Relaxed surfaces of ZrSiAs (P4/nmm)

Miller indices refer to the conventional cell with roughly a = 3.6 Å, c = 8.1 Å. A slab's termination, or an adsorbate's site, needn't be the most stable one. Unless it was free, the lattice is the bulk crystal's, which may come from another functional.

A (001) slab with NH3 added as an adsorbate (As16H3NSi16Zr16), relaxed in RPBE with the first 24 atoms held:
52
Lattice="7.2826 0 0 0 7.2826 0 0 0 29.8724" pbc="T T F"
As 2.731 2.731 6.399
As 6.372 2.731 6.399
As 2.731 6.372 6.399
As 6.372 6.372 6.399
Zr 0.91 0.91 7.287
Zr 4.552 0.91 7.287
Zr 0.91 4.552 7.287
Zr 4.552 4.552 7.287
Si 2.731 0.91 9.504
Si 6.372 0.91 9.504
Si 0.91 2.731 9.504
Si 4.552 2.731 9.504
Si 2.731 4.552 9.504
Si 6.372 4.552 9.504
Si 0.91 6.372 9.504
Si 4.552 6.372 9.504
Zr 2.731 2.731 11.69
Zr 6.372 2.731 11.69
Zr 2.731 6.372 11.69
Zr 6.372 6.372 11.69
As 0.91 0.91 12.714
As 4.552 0.91 12.714
As 0.91 4.552 12.714
As 4.552 4.552 12.714
As 2.73 2.731 14.647
As 6.371 2.731 14.65
As 2.729 6.372 14.65
As 6.372 6.372 14.659
Zr 0.913 0.915 15.68
Zr 4.546 0.914 15.678
Zr 0.913 4.547 15.68
Zr 4.546 4.548 15.678
Si 6.37 0.918 17.845
Si 6.37 4.544 17.845
Si 0.916 6.372 17.845
Si 4.542 6.372 17.845
Si 2.729 0.92 17.886
Si 0.918 2.731 17.886
Si 4.539 2.731 17.886
Si 2.729 4.542 17.886
Zr 6.367 6.372 20.013
Zr 6.366 2.731 20.079
Zr 2.733 6.372 20.08
Zr 2.73 2.731 20.229
As 0.871 0.873 20.935
As 0.871 4.589 20.935
As 4.588 0.872 20.967
As 4.588 4.59 20.967
N 2.679 2.731 22.823
H 3.158 1.905 23.19
H 1.723 2.731 23.186
H 3.158 3.557 23.19

A (001) slab with NH3 added as an adsorbate (As16H3NSi16Zr16), relaxed in RPBE with the first 24 atoms held:
52
Lattice="7.2826 0 0 0 7.2826 0 0 0 29.8724" pbc="T T F"
As 2.731 2.731 6.399
As 6.372 2.731 6.399
As 2.731 6.372 6.399
As 6.372 6.372 6.399
Zr 0.91 0.91 7.287
Zr 4.552 0.91 7.287
Zr 0.91 4.552 7.287
Zr 4.552 4.552 7.287
Si 2.731 0.91 9.504
Si 6.372 0.91 9.504
Si 0.91 2.731 9.504
Si 4.552 2.731 9.504
Si 2.731 4.552 9.504
Si 6.372 4.552 9.504
Si 0.91 6.372 9.504
Si 4.552 6.372 9.504
Zr 2.731 2.731 11.69
Zr 6.372 2.731 11.69
Zr 2.731 6.372 11.69
Zr 6.372 6.372 11.69
As 0.91 0.91 12.714
As 4.552 0.91 12.714
As 0.91 4.552 12.714
As 4.552 4.552 12.714
As 2.73 2.73 14.651
As 6.373 2.73 14.651
As 2.73 6.373 14.651
As 6.373 6.373 14.651
Zr 0.91 0.91 15.684
Zr 4.551 0.91 15.681
Zr 0.91 4.551 15.681
Zr 4.552 4.551 15.678
Si 2.723 0.91 17.872
Si 6.379 0.91 17.876
Si 0.909 2.723 17.874
Si 4.551 2.734 17.871
Si 2.733 4.551 17.87
Si 6.369 4.551 17.872
Si 0.909 6.379 17.874
Si 4.551 6.369 17.871
Zr 2.767 2.768 20.085
Zr 6.332 2.767 20.089
Zr 2.766 6.334 20.085
Zr 6.333 6.335 20.09
As 0.912 0.91 20.821
As 4.546 0.91 21.069
As 0.907 4.551 21.064
As 4.55 4.551 21.165
N 1.004 0.919 23.138
H 1.992 0.902 23.406
H 0.532 0.095 23.514
H 0.566 1.768 23.501
